Relaxed point defects in Ho3CuSiSe7 (P63)

Each is one defect in a periodic cell, named by the atoms that it adds and removes. Nearby atoms may have rearranged, and its site needn't be the most stable one. Unless it was free, the lattice is the bulk crystal's, which may come from another functional.

Se in place of one Ho atom (Cu4Ho11Se29Si4, charge -3), relaxed in r2SCAN:
48
Lattice="10.2237 0 0 5.1118 8.854 0 0 0 12.0835" pbc="T T T"
Se 7.997 0.81 0.126
Ho 12.849 6.884 0.156
Ho 8.05 7.655 0.159
Se 5.435 6.548 0.318
Cu 10.167 0.025 0.393
Se 1.853 1.335 0.379
Se 8.275 5.078 1.578
Se 5.105 2.959 1.749
Se 11.935 4.646 1.657
Se 10.493 7.943 1.678
Si 10.2 5.811 2.49
Ho 7.326 1.219 2.902
Ho 2.501 1.99 3.005
Ho 5.667 5.713 3.057
Se 13.519 7.464 3.345
Se 9.941 2.299 3.364
Se 7.297 7.969 3.389
Cu 0.035 0 3.545
Se 4.891 0.888 4.544
Se 7.07 3.716 4.641
Se 3.522 4.222 4.583
Se 10.206 5.863 4.778
Si 5.128 2.918 5.553
Ho 9.759 3.112 6.066
Ho 12.808 6.865 6.087
Ho 8.11 7.633 6.159
Se 8.042 0.815 6.313
Se 5.443 6.512 6.334
Se 1.919 1.38 6.395
Cu 5.135 8.845 6.431
Se 11.91 4.567 7.568
Se 10.524 7.804 7.621
Se 8.305 5.1 7.706
Se 5.071 2.899 7.806
Se 9.576 2.047 8.814
Si 10.266 5.604 8.815
Ho 5.606 5.64 9.127
Ho 7.006 0.923 9.17
Ho 2.3 2.128 9.274
Se 13.52 7.325 9.29
Se 7.282 7.95 9.387
Cu 5.128 8.748 9.353
Se 10.277 3.662 10.388
Se 6.978 3.654 10.627
Se 4.621 0.977 10.684
Se 3.458 4.342 10.701
Se 10.393 6.572 10.879
Si 5.068 3.012 11.571

Se in place of one Ho atom (Cu4Ho11Se29Si4, charge -5), loosely relaxed in r2SCAN:
48
Lattice="10.2237 0 0 5.1118 8.854 0 0 0 12.0835" pbc="T T T"
Cu 10.285 0.394 0.019
Ho 8.152 7.419 0
Ho 12.763 6.859 0.11
Se 5.408 6.727 0.212
Se 7.879 0.706 0.259
Se 2.405 1.03 0.719
Se 8.264 5.012 1.572
Se 10.469 7.839 1.619
Se 5.187 3.021 1.713
Se 12.007 4.634 1.722
Si 10.205 5.755 2.475
Ho 7.351 1.214 2.929
Ho 5.637 5.717 2.904
Ho 2.5 1.972 3.227
Se 9.934 2.29 3.306
Se 13.534 7.434 3.287
Se 7.265 7.869 3.471
Cu 5.15 8.845 3.556
Se 4.885 0.954 4.518
Se 7.093 3.812 4.57
Se 3.57 4.295 4.587
Se 10.18 5.871 4.756
Si 5.197 2.994 5.52
Se 7.956 0.796 6.043
Ho 9.732 3.102 6.019
Ho 12.783 6.865 6.02
Se 1.903 1.468 6.218
Ho 7.954 7.705 6.162
Se 5.341 6.607 6.446
Cu 10.193 0.108 6.458
Se 10.467 8.025 7.503
Se 11.818 4.646 7.602
Se 5.179 3.007 7.742
Se 8.274 5.19 7.662
Si 10.231 5.984 8.521
Se 9.683 2.115 8.587
Ho 7.159 1.146 8.943
Ho 5.547 5.685 9.182
Se 13.384 7.387 9.326
Cu 15.235 8.782 9.283
Se 7.219 7.988 9.362
Ho 1.951 1.977 10.092
Se 4.796 0.946 10.568
Se 7.057 3.714 10.59
Se 3.475 4.307 10.705
Se 10.288 6.095 10.743
Si 5.153 2.975 11.525
Se 10.311 2.789 11.603

Se in place of one Ho atom (Cu4Ho11Se29Si4, charge -2, atomic moments summing to 0.7 μB), relaxed in r2SCAN:
48
Lattice="10.2237 0 0 5.1118 8.854 0 0 0 12.0835" pbc="T T T"
Se 5.434 6.477 0.244
Se 1.889 1.327 0.306
Cu 5.13 8.8 0.301
Se 8.697 3.116 0.945
Se 10.553 7.996 1.508
Se 11.943 4.649 1.603
Se 5.078 2.969 1.666
Se 8.301 5.353 1.748
Si 10.408 5.971 2.532
Ho 7.352 1.332 2.747
Ho 2.582 1.947 2.959
Ho 5.523 5.74 3.058
Se 13.503 7.518 3.314
Se 7.31 7.942 3.325
Se 10.094 2.305 3.547
Cu 5.165 8.848 3.524
Se 4.943 0.9 4.473
Se 7.085 3.759 4.557
Se 3.5 4.212 4.561
Se 10.299 5.936 4.784
Si 5.168 2.938 5.47
Ho 12.825 6.937 6.065
Ho 8.103 7.63 6.058
Se 8.084 0.876 6.328
Ho 9.829 3.079 6.264
Se 5.427 6.539 6.268
Cu 0.049 0.018 6.425
Se 1.973 1.371 6.359
Se 11.89 4.667 7.611
Se 8.312 5.14 7.63
Se 10.508 8.013 7.566
Se 5.134 2.931 7.734
Si 10.239 5.961 8.557
Ho 5.544 5.671 9.045
Ho 7.31 1.17 9.1
Ho 2.422 1.952 9.126
Se 9.898 2.303 9.193
Se 13.497 7.371 9.234
Se 7.236 7.934 9.287
Cu 15.31 8.847 9.325
Se 4.803 0.889 10.566
Se 6.993 3.73 10.586
Se 3.409 4.213 10.576
Se 10.219 5.969 10.777
Si 5.069 2.953 11.484
Ho 12.799 6.747 12.019
Ho 8.098 7.695 12.023
Se 8.045 0.648 12.072

Se in place of one Ho atom (Cu4Ho11Se29Si4, charge -4, atomic moments summing to 0.7 μB), loosely relaxed in r2SCAN:
48
Lattice="10.2237 0 0 5.1118 8.854 0 0 0 12.0835" pbc="T T T"
Ho 8.08 7.678 0.139
Se 8.018 0.817 0.17
Ho 12.863 6.909 0.174
Se 5.467 6.558 0.299
Cu 10.192 0.03 0.355
Se 1.873 1.348 0.393
Se 8.286 5.105 1.562
Se 11.936 4.664 1.666
Se 10.497 7.968 1.709
Se 5.119 2.977 1.752
Si 10.202 5.827 2.498
Ho 7.327 1.182 2.976
Ho 2.488 2.01 3.019
Ho 5.683 5.724 3.047
Se 13.546 7.418 3.302
Se 9.936 2.315 3.364
Se 7.292 7.983 3.403
Cu 0.024 0.011 3.541
Se 4.838 0.921 4.536
Se 7.065 3.732 4.649
Se 3.515 4.24 4.587
Se 10.191 5.855 4.784
Si 5.118 2.936 5.558
Se 7.959 0.754 6.11
Ho 9.716 3.053 6.108
Ho 12.785 6.818 6.08
Ho 8.113 7.633 6.196
Se 5.446 6.513 6.33
Cu 10.185 0 6.415
Se 1.896 1.365 6.392
Se 11.879 4.53 7.587
Se 10.526 7.775 7.601
Se 8.316 5.083 7.74
Se 5.065 2.898 7.802
Se 9.55 1.961 8.738
Si 10.271 5.482 8.954
Ho 7.008 0.874 9.084
Ho 5.639 5.623 9.121
Se 13.517 7.276 9.244
Ho 2.197 2.163 9.331
Cu 5.126 8.687 9.258
Se 7.3 7.95 9.372
Se 7.01 3.638 10.616
Se 10.373 3.74 10.586
Se 4.628 1.022 10.671
Se 3.489 4.378 10.711
Se 10.434 6.751 10.859
Si 5.093 3.041 11.568

Se in place of one Cu atom (Cu3Ho12Se29Si4, charge +3), relaxed in r2SCAN:
48
Lattice="10.2237 0 0 5.1118 8.854 0 0 0 12.0835" pbc="T T T"
Se 8.178 0.9 0.3
Se 1.832 1.338 0.291
Se 5.34 6.607 0.277
Se 5.14 8.84 1.289
Se 11.849 4.612 1.519
Se 10.506 7.983 1.52
Se 8.262 5.119 1.555
Se 5.114 2.944 1.738
Si 10.208 5.913 2.468
Ho 7.229 1.245 3.122
Ho 2.586 1.987 3.132
Ho 5.55 5.638 3.135
Se 9.944 2.327 3.288
Se 13.434 7.415 3.284
Se 7.269 7.948 3.255
Cu 15.3 8.835 3.733
Se 4.842 0.864 4.592
Se 7.055 3.744 4.627
Se 3.467 4.224 4.607
Se 10.219 5.905 4.718
Si 5.118 2.935 5.526
Ho 9.803 3.166 6.072
Ho 12.776 6.904 6.06
Ho 8.072 7.624 6.072
Se 8.081 0.899 6.239
Se 1.888 1.411 6.25
Se 5.398 6.544 6.221
Cu 0.02 0.012 6.427
Se 11.887 4.636 7.574
Se 8.283 5.093 7.603
Se 10.483 7.991 7.568
Se 5.101 2.944 7.779
Si 10.221 5.912 8.448
Ho 7.265 1.229 8.946
Ho 5.541 5.698 8.943
Ho 2.543 1.96 8.955
Se 9.942 2.299 9.279
Se 13.455 7.433 9.31
Se 7.255 7.951 9.273
Cu 15.317 8.831 9.3
Se 4.874 0.864 10.638
Se 7.037 3.759 10.648
Se 3.46 4.195 10.652
Se 10.225 5.9 10.717
Si 5.122 2.933 11.57
Ho 9.759 3.329 11.977
Ho 12.654 6.815 11.987
Ho 8.224 7.56 11.973

Se in place of one Cu atom (Cu3Ho12Se29Si4, charge +1), relaxed in r2SCAN:
48
Lattice="10.2237 0 0 5.1118 8.854 0 0 0 12.0835" pbc="T T T"
Se 7.927 0.978 0.29
Se 2.054 1.522 0.292
Se 5.38 6.348 0.289
Se 5.127 8.838 0.351
Se 10.508 7.984 1.548
Se 11.849 4.624 1.556
Se 8.273 5.129 1.581
Se 5.093 2.936 1.737
Si 10.212 5.919 2.494
Ho 7.267 1.221 3.117
Ho 2.537 1.941 3.115
Ho 5.528 5.693 3.135
Cu 15.311 8.832 3.244
Se 9.935 2.309 3.269
Se 13.443 7.427 3.288
Se 7.26 7.946 3.265
Se 4.844 0.864 4.594
Se 7.045 3.748 4.623
Se 3.455 4.209 4.606
Se 10.221 5.905 4.742
Si 5.113 2.934 5.528
Ho 9.801 3.146 6.036
Ho 12.79 6.915 6.038
Ho 8.052 7.631 6.039
Se 8.09 0.906 6.3
Se 1.88 1.401 6.317
Se 5.386 6.55 6.284
Cu 0.016 0.012 6.438
Se 11.877 4.639 7.584
Se 8.286 5.093 7.611
Se 10.482 7.984 7.584
Se 5.108 2.94 7.78
Si 10.218 5.91 8.485
Ho 7.29 1.224 9.034
Ho 5.549 5.712 9.032
Ho 2.537 1.946 9.05
Se 7.262 7.938 9.349
Se 9.96 2.296 9.365
Se 13.463 7.451 9.378
Cu 5.116 8.831 9.76
Se 4.864 0.868 10.606
Se 7.045 3.752 10.637
Se 3.476 4.216 10.601
Se 10.22 5.9 10.759
Si 5.113 2.936 11.56
Ho 9.756 3.284 12.06
Ho 12.698 6.817 12.052
Ho 8.187 7.61 12.054

Se in place of one Cu atom (Cu3Ho12Se29Si4, charge +2, atomic moments summing to 0.7 μB), relaxed in r2SCAN:
48
Lattice="10.2237 0 0 5.1118 8.854 0 0 0 12.0835" pbc="T T T"
Se 8.007 0.942 0.276
Se 1.987 1.479 0.268
Se 5.357 6.431 0.267
Se 5.129 8.838 0.777
Se 11.847 4.615 1.549
Se 10.515 7.979 1.547
Se 8.269 5.131 1.581
Se 5.108 2.941 1.751
Si 10.213 5.915 2.502
Ho 7.259 1.224 3.144
Ho 2.553 1.964 3.133
Ho 5.539 5.679 3.157
Se 9.937 2.327 3.283
Se 13.438 7.419 3.3
Se 7.281 7.947 3.258
Cu 15.316 8.835 3.362
Se 4.844 0.865 4.597
Se 7.047 3.747 4.633
Se 3.459 4.216 4.613
Se 10.222 5.903 4.748
Si 5.113 2.934 5.531
Ho 9.801 3.157 6.057
Ho 12.785 6.909 6.059
Ho 8.067 7.628 6.05
Se 8.084 0.904 6.275
Se 1.884 1.407 6.292
Se 5.397 6.546 6.256
Cu 0.018 0.014 6.353
Se 11.879 4.635 7.591
Se 8.278 5.092 7.617
Se 10.479 7.992 7.586
Se 5.103 2.941 7.787
Si 10.215 5.912 8.468
Ho 7.28 1.23 8.997
Ho 2.539 1.942 9.018
Ho 5.548 5.704 8.995
Se 9.947 2.299 9.341
Se 7.254 7.944 9.34
Se 13.456 7.437 9.351
Cu 15.321 8.832 9.4
Se 4.879 0.865 10.633
Se 3.469 4.198 10.631
Se 7.038 3.759 10.658
Se 10.215 5.899 10.743
Si 5.118 2.934 11.58
Ho 9.751 3.312 12.036
Ho 12.667 6.797 12.026
Ho 8.214 7.596 12.038

Se in place of one Si atom (Cu4Ho12Se29Si3, charge +2), relaxed in r2SCAN:
48
Lattice="10.2237 0 0 5.1118 8.854 0 0 0 12.0835" pbc="T T T"
Se 8.083 0.891 0.288
Se 1.881 1.429 0.278
Se 5.397 6.564 0.286
Cu 0.025 0.031 0.438
Se 11.936 4.527 1.395
Se 8.189 5.087 1.439
Se 10.479 8.075 1.415
Se 5.116 2.939 1.759
Se 10.219 5.916 2.543
Ho 7.299 1.27 3.071
Ho 2.564 1.915 3.078
Ho 5.503 5.703 3.096
Se 9.976 2.322 3.293
Se 13.403 7.445 3.301
Se 7.257 7.934 3.29
Cu 15.301 8.829 3.428
Se 4.875 0.857 4.589
Se 7.056 3.77 4.627
Se 3.46 4.207 4.596
Se 10.228 5.896 4.944
Si 5.126 2.934 5.524
Ho 9.785 3.108 6.097
Ho 12.836 6.934 6.09
Ho 8.023 7.662 6.092
Se 8.076 0.902 6.318
Se 1.883 1.42 6.32
Se 5.394 6.548 6.295
Cu 0.017 0.017 6.45
Se 11.868 4.662 7.59
Se 8.284 5.097 7.62
Se 10.46 7.995 7.595
Se 5.104 2.938 7.8
Si 10.207 5.923 8.525
Ho 7.286 1.225 9.068
Ho 2.534 1.928 9.073
Ho 5.532 5.697 9.064
Se 9.948 2.299 9.288
Se 13.459 7.438 9.323
Se 7.254 7.951 9.289
Cu 15.321 8.833 9.469
Se 4.892 0.854 10.665
Se 7.06 3.801 10.703
Se 3.461 4.194 10.658
Se 10.222 5.906 10.776
Si 5.133 2.943 11.59
Ho 9.772 3.12 12.011
Ho 12.817 6.913 12.034
Ho 8.027 7.653 12.011

Ho in place of one Se atom (Cu4Ho13Se27Si4, charge +1, atomic moments summing to 1.5 μB), loosely relaxed in r2SCAN:
48
Lattice="10.2237 0 0 5.1118 8.854 0 0 0 12.0835" pbc="T T T"
Ho 12.826 6.929 0.076
Se 8.233 0.959 0.27
Se 2.049 1.318 0.345
Se 5.498 6.465 0.466
Cu 5.242 8.808 0.504
Ho 7.611 4.504 1.526
Se 10.518 7.972 1.521
Se 11.97 4.672 1.595
Se 5.109 2.956 1.708
Si 10.052 5.814 2.384
Ho 7.191 1.214 3.003
Ho 2.482 1.936 3.082
Se 9.868 2.41 3.207
Cu 10.175 0.053 3.344
Ho 5.188 5.878 3.35
Se 7.209 7.863 3.318
Se 13.334 7.564 3.38
Se 7.04 3.875 4.487
Se 4.84 0.904 4.558
Se 3.348 4.176 4.663
Se 10.236 5.962 4.736
Si 5.112 2.979 5.461
Ho 9.838 3.244 6.015
Ho 12.682 7.007 6.112
Ho 8.055 7.574 6.069
Se 1.862 1.386 6.232
Se 8.07 1.008 6.316
Se 5.312 6.563 6.302
Cu 10.19 0.038 6.36
Se 11.891 4.68 7.589
Se 8.286 5.071 7.645
Se 10.448 8.009 7.643
Se 5.214 2.987 7.729
Si 10.216 5.911 8.539
Ho 2.642 1.942 8.938
Ho 5.549 5.723 9.041
Ho 7.405 1.266 9.096
Se 10.069 2.302 9.274
Se 7.299 7.941 9.3
Se 13.489 7.475 9.412
Cu 5.159 8.834 9.478
Se 4.938 0.9 10.547
Se 3.476 4.216 10.576
Se 7.085 3.84 10.757
Se 10.268 5.865 10.81
Si 5.104 2.945 11.513
Ho 10.192 3.084 11.989
Ho 8.205 7.618 12.042

Ho in place of one Se atom (Cu4Ho13Se27Si4, charge +3), loosely relaxed in r2SCAN:
48
Lattice="10.2237 0 0 5.1118 8.854 0 0 0 12.0835" pbc="T T T"
Ho 12.839 6.948 0.176
Se 8.32 1.245 0.406
Se 2.085 1.217 0.481
Se 5.623 6.434 0.548
Cu 5.194 8.799 0.684
Ho 7.579 3.964 1.399
Se 10.498 7.968 1.536
Se 5.085 2.892 1.731
Se 11.996 4.677 1.653
Si 10.022 5.783 2.333
Ho 2.457 1.94 3.203
Ho 7.19 1.067 3.254
Se 9.834 2.43 3.262
Se 13.374 7.493 3.306
Cu 10.157 0.078 3.421
Ho 5.304 5.931 3.435
Se 7.211 7.935 3.411
Se 7.043 3.855 4.44
Se 4.793 0.919 4.629
Se 3.363 4.222 4.662
Se 10.144 5.924 4.67
Si 5.095 3.01 5.478
Ho 9.826 3.251 6.049
Ho 12.659 6.932 6.047
Ho 8.029 7.576 6.132
Se 1.829 1.4 6.214
Se 8.045 0.963 6.257
Se 5.29 6.561 6.337
Cu 10.173 0.03 6.37
Se 11.896 4.689 7.6
Se 10.47 7.981 7.63
Se 5.219 3.02 7.736
Se 8.277 5.064 7.684
Si 10.215 5.9 8.552
Ho 2.656 1.911 8.851
Ho 7.369 1.26 9.037
Ho 5.475 5.753 9.059
Se 10.07 2.297 9.247
Se 7.281 7.933 9.31
Se 13.479 7.515 9.55
Cu 5.157 8.85 9.572
Se 4.922 0.858 10.533
Se 3.364 4.15 10.619
Se 6.986 3.824 10.705
Se 10.27 5.865 10.843
Si 5.021 2.886 11.515
Ho 10.606 3.097 11.854
Ho 8.232 7.636 12.001

Ho in place of one Se atom (Cu4Ho13Se27Si4, charge +5), loosely relaxed in r2SCAN:
48
Lattice="10.2237 0 0 5.1118 8.854 0 0 0 12.0835" pbc="T T T"
Se 8.059 0.833 0.181
Se 1.807 1.448 0.331
Cu 5.104 8.798 0.322
Se 5.384 6.489 0.358
Se 10.491 7.994 1.499
Se 5.006 2.989 1.749
Se 11.771 4.669 1.656
Ho 8.881 5.005 2.845
Ho 7.094 1.316 2.894
Si 11.473 6.545 2.875
Cu 5.22 8.773 2.89
Ho 2.558 1.913 3.1
Ho 5.177 5.612 3.135
Se 9.841 2.277 3.249
Se 7.294 7.579 3.186
Se 13.363 7.587 3.619
Se 7.022 3.807 4.513
Se 4.853 0.844 4.568
Se 3.326 4.148 4.703
Se 10.345 5.977 4.852
Si 5.025 2.892 5.528
Se 1.844 1.342 6.168
Ho 9.813 3.035 6.223
Ho 7.988 7.609 6.154
Se 8.017 0.937 6.339
Se 5.356 6.517 6.259
Cu 15.278 8.84 6.38
Ho 12.798 6.967 6.453
Se 8.252 5.048 7.597
Se 11.827 4.615 7.707
Se 10.383 7.968 7.721
Se 5.155 2.947 7.76
Si 10.123 5.868 8.605
Ho 2.593 1.946 8.94
Ho 5.551 5.645 9.036
Ho 7.233 1.22 9.097
Se 9.952 2.231 9.15
Se 7.235 7.938 9.236
Se 13.448 7.413 9.259
Cu 5.091 8.786 9.401
Se 4.807 0.897 10.632
Se 3.428 4.192 10.585
Se 7.056 3.812 10.805
Se 10.086 5.824 10.901
Si 5.072 2.965 11.563
Ho 9.785 2.958 11.726
Ho 12.776 6.823 11.848
Ho 7.978 7.803 11.906

Ho in place of one Se atom (Cu4Ho13Se27Si4, charge -1), loosely relaxed in r2SCAN:
48
Lattice="10.2237 0 0 5.1118 8.854 0 0 0 12.0835" pbc="T T T"
Se 8.165 0.959 0.165
Se 1.962 1.378 0.154
Ho 9.887 3.241 0.168
Ho 8.022 7.563 0.218
Se 5.318 6.539 0.441
Cu 0.062 0.019 0.451
Se 12.135 4.547 1.335
Se 10.587 8.161 1.352
Se 5.153 3.043 1.669
Se 8.44 5.186 1.911
Ho 7.119 1.222 2.811
Ho 2.544 2.056 2.84
Se 9.888 2.305 3.148
Ho 11.018 6.2 3.089
Se 7.148 8.143 3.104
Cu 15.185 8.849 3.234
Ho 5.854 5.653 3.251
Se 13.307 7.537 3.708
Si 8.741 5.511 4.33
Se 4.735 0.733 4.462
Se 3.468 4.208 4.518
Se 6.911 3.433 4.659
Si 4.929 2.742 5.5
Ho 8.042 7.698 5.817
Ho 9.737 3.185 5.893
Se 1.855 1.472 6.325
Se 5.422 6.548 6.283
Ho 12.938 7.144 6.504
Cu 0.071 0.017 6.586
Se 8.169 1.01 6.553
Se 11.792 4.73 7.439
Se 8.261 5.108 7.504
Se 10.377 8.012 7.525
Se 5.072 2.905 7.743
Si 10.143 5.949 8.453
Ho 5.651 5.72 8.998
Ho 2.608 1.91 9.075
Ho 7.442 1.428 9.234
Se 13.508 7.522 9.328
Cu 0.064 0.056 9.509
Se 10.079 2.399 9.462
Se 7.288 7.923 9.462
Se 4.955 0.985 10.548
Se 3.55 4.289 10.46
Se 7.134 3.934 10.725
Se 10.198 5.94 10.742
Si 5.173 3.04 11.492
Ho 12.795 6.886 11.974

Ho in place of one Se atom (Cu4Ho13Se27Si4, charge -3), relaxed in r2SCAN:
48
Lattice="10.2237 0 0 5.1118 8.854 0 0 0 12.0835" pbc="T T T"
Se 8.16 0.626 0.074
Se 5.516 6.496 0.239
Cu 5.281 8.811 0.35
Se 2.001 1.468 0.435
Ho 9.937 3.004 0.388
Ho 7.537 4.813 1.481
Se 12.048 4.92 1.556
Se 10.442 8.096 1.554
Se 5.016 3.021 1.711
Si 10.045 5.866 2.384
Ho 7.326 1.441 2.65
Ho 4.944 5.847 3.045
Ho 2.665 1.668 3.163
Se 10.141 2.319 3.313
Se 7.247 7.634 3.273
Se 13.339 7.76 3.536
Cu 5.194 8.832 3.492
Se 7.124 3.927 4.388
Se 5.12 0.894 4.516
Se 3.419 4.076 4.596
Se 10.384 5.976 4.742
Si 5.259 2.984 5.388
Ho 9.952 3.318 6.031
Ho 8.165 7.412 6.084
Se 2.037 1.29 6.213
Ho 12.795 7.089 6.203
Se 5.405 6.514 6.347
Cu 0.094 0.01 6.44
Se 8.26 1.12 6.483
Se 12.02 4.635 7.467
Se 10.527 8.066 7.536
Se 5.301 3 7.688
Se 8.524 5.115 7.826
Si 10.563 6.028 8.809
Ho 2.596 1.985 8.878
Ho 5.589 5.705 9.13
Ho 7.453 1.302 9.193
Se 13.511 7.457 9.214
Se 7.277 7.985 9.238
Cu 0.029 0.04 9.468
Se 10.105 2.374 9.505
Se 4.85 0.791 10.512
Se 3.342 4.246 10.486
Se 6.882 3.678 10.766
Si 4.889 2.88 11.512
Se 9.333 5.516 11.499
Ho 11.859 6.739 11.495
Ho 8.122 7.865 12.012

Ho in place of one Se atom (Cu4Ho13Se27Si4, charge +2, atomic moments summing to 0.8 μB), loosely relaxed in r2SCAN:
48
Lattice="10.2237 0 0 5.1118 8.854 0 0 0 12.0835" pbc="T T T"
Ho 12.827 6.932 0.119
Se 8.26 0.94 0.357
Se 2.032 1.354 0.384
Se 5.678 6.452 0.468
Cu 5.266 8.777 0.586
Ho 7.527 4.403 1.537
Se 10.513 7.999 1.537
Se 11.938 4.668 1.601
Se 5.108 2.905 1.741
Si 10.045 5.844 2.353
Ho 7.213 1.114 3.128
Ho 2.468 1.909 3.147
Se 9.859 2.38 3.247
Cu 10.167 0.028 3.388
Ho 5.239 5.863 3.42
Se 13.352 7.488 3.358
Se 7.211 7.874 3.373
Se 7.046 3.835 4.489
Se 4.823 0.89 4.602
Se 3.344 4.172 4.681
Se 10.181 5.927 4.697
Si 5.099 2.97 5.488
Ho 9.827 3.218 6.045
Ho 12.679 6.946 6.106
Ho 8.041 7.573 6.116
Se 1.843 1.383 6.245
Se 8.05 0.965 6.29
Se 5.306 6.547 6.328
Cu 10.179 0.022 6.366
Se 11.875 4.667 7.621
Se 10.462 7.976 7.648
Se 5.223 2.982 7.748
Se 8.271 5.057 7.674
Si 10.197 5.895 8.567
Ho 2.632 1.961 8.932
Ho 7.401 1.227 9.072
Ho 5.561 5.717 9.077
Se 10.05 2.292 9.292
Se 7.299 7.962 9.285
Se 13.495 7.462 9.464
Cu 5.154 8.829 9.54
Se 4.937 0.891 10.54
Se 3.489 4.213 10.616
Se 7.091 3.788 10.776
Se 10.242 5.868 10.85
Si 5.099 2.918 11.542
Ho 10.166 3.072 12.003
Ho 8.253 7.777 11.977

Ho in place of one Se atom (Cu4Ho13Se27Si4, charge +4, atomic moments summing to 0.7 μB), loosely relaxed in r2SCAN:
48
Lattice="10.2237 0 0 5.1118 8.854 0 0 0 12.0835" pbc="T T T"
Se 8.049 0.844 0.189
Se 1.808 1.421 0.336
Se 5.354 6.488 0.35
Cu 5.091 8.808 0.321
Se 10.495 7.97 1.491
Se 11.867 4.67 1.635
Se 5.016 2.982 1.731
Ho 8.866 4.954 2.774
Ho 7.114 1.336 2.861
Si 11.478 6.516 2.873
Cu 5.23 8.784 2.893
Ho 2.564 1.901 3.075
Ho 5.159 5.606 3.099
Se 7.279 7.568 3.183
Se 9.877 2.265 3.306
Se 13.36 7.594 3.603
Se 4.862 0.833 4.541
Se 7.008 3.808 4.509
Se 3.327 4.137 4.682
Se 10.37 5.962 4.839
Si 5.026 2.881 5.507
Ho 7.998 7.593 6.137
Se 1.864 1.33 6.213
Ho 9.835 3.034 6.259
Se 5.352 6.521 6.255
Se 8.033 0.944 6.363
Ho 12.789 6.977 6.425
Cu 15.29 8.842 6.433
Se 8.258 5.054 7.586
Se 5.136 2.933 7.74
Se 11.847 4.621 7.7
Se 10.386 7.98 7.7
Si 10.14 5.88 8.581
Ho 2.551 1.936 8.986
Ho 5.537 5.642 9.015
Ho 7.24 1.243 9.11
Se 9.938 2.283 9.243
Se 13.454 7.428 9.251
Se 7.216 7.925 9.264
Cu 15.309 8.826 9.415
Se 4.797 0.885 10.63
Se 3.42 4.193 10.572
Se 7.017 3.788 10.713
Se 10.098 5.857 10.86
Si 5.065 2.962 11.54
Ho 12.756 6.833 11.836
Ho 9.741 3.083 11.922
Ho 7.979 7.72 11.955

Ho in place of one Se atom (Cu4Ho13Se27Si4, charge -2, atomic moments summing to 0.7 μB), loosely relaxed in r2SCAN:
48
Lattice="10.2237 0 0 5.1118 8.854 0 0 0 12.0835" pbc="T T T"
Se 1.952 1.416 0.148
Se 8.173 0.975 0.177
Ho 9.883 3.268 0.189
Ho 8.068 7.609 0.225
Cu 0.072 0.027 0.404
Se 5.371 6.549 0.394
Se 12.134 4.572 1.391
Se 10.61 8.168 1.402
Se 5.182 3.044 1.686
Se 8.441 5.214 1.892
Ho 7.16 1.198 2.84
Ho 2.553 2.086 2.842
Cu 10.138 0.065 3.148
Se 7.198 8.168 3.092
Se 9.909 2.36 3.155
Ho 11.036 6.223 3.233
Ho 5.852 5.694 3.252
Se 13.461 7.511 3.54
Si 8.717 5.512 4.326
Se 4.749 0.729 4.484
Se 3.472 4.205 4.554
Se 6.907 3.452 4.66
Si 4.939 2.738 5.515
Ho 8.056 7.687 5.833
Ho 9.715 3.184 5.913
Se 1.844 1.461 6.33
Se 5.406 6.539 6.272
Ho 12.836 7.034 6.291
Se 8.142 0.958 6.483
Cu 0.052 0.002 6.558
Se 11.786 4.671 7.505
Se 8.262 5.129 7.521
Se 10.394 8.006 7.574
Se 5.066 2.894 7.76
Si 10.158 5.941 8.485
Ho 5.619 5.747 9.003
Ho 2.561 1.939 9.083
Ho 7.384 1.348 9.177
Se 13.468 7.491 9.335
Cu 0.018 0.03 9.505
Se 10.019 2.373 9.453
Se 7.27 7.944 9.461
Se 3.543 4.287 10.49
Se 4.919 0.972 10.567
Se 7.114 3.892 10.678
Se 10.2 5.938 10.779
Si 5.168 3.031 11.508
Ho 12.817 6.899 12.039

Ho in place of one Cu atom (Cu3Ho13Se28Si4, charge +2), loosely relaxed in r2SCAN:
48
Lattice="10.2237 0 0 5.1118 8.854 0 0 0 12.0835" pbc="T T T"
Se 8.072 0.936 0.216
Se 1.888 1.399 0.25
Se 5.385 6.52 0.21
Se 11.842 4.61 1.489
Se 8.273 5.113 1.528
Se 10.508 7.968 1.482
Ho 5.108 8.847 1.547
Se 5.107 2.949 1.682
Si 10.215 5.908 2.442
Ho 7.159 1.284 2.982
Ho 2.644 2.017 3.004
Ho 5.565 5.567 2.998
Se 9.971 2.218 3.315
Se 13.495 7.485 3.287
Se 7.205 7.95 3.28
Cu 5.109 8.799 4.324
Se 4.835 0.868 4.544
Se 7.065 3.733 4.586
Se 3.476 4.238 4.553
Se 10.224 5.899 4.693
Si 5.117 2.94 5.488
Ho 12.775 6.926 6.035
Ho 8.056 7.611 6.04
Ho 9.815 3.146 6.061
Se 8.093 0.909 6.291
Se 1.897 1.395 6.29
Se 5.377 6.561 6.268
Cu 0.022 0.019 6.765
Se 11.886 4.645 7.543
Se 10.473 7.992 7.539
Se 8.282 5.089 7.57
Se 5.103 2.949 7.735
Si 10.215 5.913 8.429
Ho 7.261 1.235 9.003
Ho 2.554 1.959 9
Ho 5.528 5.699 9.006
Se 9.954 2.303 9.256
Se 13.443 7.45 9.292
Se 7.25 7.943 9.262
Cu 15.319 8.835 9.439
Se 4.847 0.873 10.567
Se 7.039 3.756 10.575
Se 3.467 4.217 10.567
Se 10.224 5.906 10.694
Si 5.116 2.942 11.499
Ho 9.754 3.272 11.928
Ho 8.164 7.595 11.938
Ho 12.721 6.829 11.953
